Relaxed surfaces of AuAs2 (Pbcn)

Miller indices refer to the conventional cell with roughly a = 14.4 Å, b = 6.2 Å, c = 6.2 Å. A slab's termination, or an adsorbate's site, needn't be the most stable one. Unless it was free, the lattice is the bulk crystal's, which may come from another functional.

A (100) slab (16 As and 8 Au atoms), relaxed in RPBE:
24
Lattice="6.0469 0 0 0 6.1415 0 0 0 26.6146" pbc="T T F"
As 2.2 0.235 5.488
As 3.847 3.306 5.488
Au 4.462 1.005 6.336
Au 1.585 4.075 6.336
As 0.812 1.72 6.856
As 5.235 4.79 6.856
As 0.813 1.351 9.354
As 5.234 4.422 9.354
Au 4.462 2.066 9.871
Au 1.585 5.136 9.871
As 2.201 2.836 10.721
As 3.846 5.907 10.721
As 5.224 2.836 15.893
As 0.822 5.907 15.893
Au 1.439 2.066 16.744
Au 4.608 5.136 16.744
As 3.836 1.351 17.261
As 2.211 4.422 17.261
As 3.836 1.72 19.758
As 2.211 4.79 19.758
Au 1.439 1.005 20.278
Au 4.608 4.075 20.278
As 5.224 0.235 21.126
As 0.823 3.306 21.126

A (100) slab with CO2H added as an adsorbate (16 As, 8 Au, 1 C, 1 H and 2 O atoms), relaxed in RPBE with the first 12 atoms held:
28
Lattice="6.0469 0 0 0 6.1415 0 0 0 26.6146" pbc="T T F"
As 2.2 0.235 4.238
As 3.847 3.306 4.238
Au 4.462 1.005 5.086
Au 1.585 4.075 5.086
As 0.812 1.72 5.606
As 5.235 4.79 5.606
As 0.813 1.351 8.104
As 5.234 4.422 8.104
Au 4.462 2.066 8.621
Au 1.585 5.136 8.621
As 2.201 2.836 9.471
As 3.846 5.907 9.471
As 5.303 2.858 14.394
As 0.901 5.924 14.404
Au 1.517 2.096 15.259
Au 4.672 5.152 15.262
As 3.927 1.38 15.76
As 2.254 4.474 15.811
As 3.84 2.025 18.266
As 2.217 5.03 18.362
Au 1.545 1.308 18.979
Au 4.613 4.286 18.975
As 5.298 0.485 19.541
As 0.899 3.622 19.839
C 4.712 0.893 21.502
O 3.55 0.889 21.828
H 0.537 1.054 21.945
O 5.713 1.079 22.39

A (100) slab (16 As and 8 Au atoms), relaxed in RPBE with the first 12 atoms held:
24
Lattice="6.0469 0 0 0 6.1415 0 0 0 26.6146" pbc="T T F"
As 2.2 0.235 4.238
As 3.847 3.306 4.238
Au 4.462 1.005 5.086
Au 1.585 4.075 5.086
As 0.812 1.72 5.606
As 5.235 4.79 5.606
As 0.813 1.351 8.104
As 5.234 4.422 8.104
Au 4.462 2.066 8.621
Au 1.585 5.136 8.621
As 2.201 2.836 9.471
As 3.846 5.907 9.471
As 5.283 2.905 14.342
As 0.883 5.977 14.343
Au 1.501 2.132 15.189
Au 4.665 5.203 15.188
As 3.901 1.42 15.702
As 2.267 4.491 15.7
As 3.904 1.779 18.206
As 2.272 4.85 18.208
Au 1.504 1.067 18.716
Au 4.672 4.138 18.713
As 5.288 0.292 19.567
As 0.887 3.362 19.568

A (100) slab with CO2H added as an adsorbate (16 As, 8 Au, 1 C, 1 H and 2 O atoms), relaxed in RPBE with the first 12 atoms held:
28
Lattice="6.0469 0 0 0 6.1415 0 0 0 26.6146" pbc="T T F"
As 2.2 0.235 4.238
As 3.847 3.306 4.238
Au 4.462 1.005 5.086
Au 1.585 4.075 5.086
As 0.812 1.72 5.606
As 5.235 4.79 5.606
As 0.813 1.351 8.104
As 5.234 4.422 8.104
Au 4.462 2.066 8.621
Au 1.585 5.136 8.621
As 2.201 2.836 9.471
As 3.846 5.907 9.471
As 5.229 2.886 14.379
As 0.822 5.972 14.379
Au 1.457 2.119 15.243
Au 4.616 5.2 15.242
As 2.21 4.486 15.728
As 3.873 1.435 15.79
As 2.293 5.094 18.219
As 3.92 1.969 18.32
Au 4.599 4.382 18.903
Au 1.521 1.204 18.956
As 0.819 3.556 19.521
As 5.234 0.541 19.785
O 1.058 4.27 21.311
O 2.853 2.93 21.82
C 2.02 3.769 22.105
H 1.948 4.248 23.105
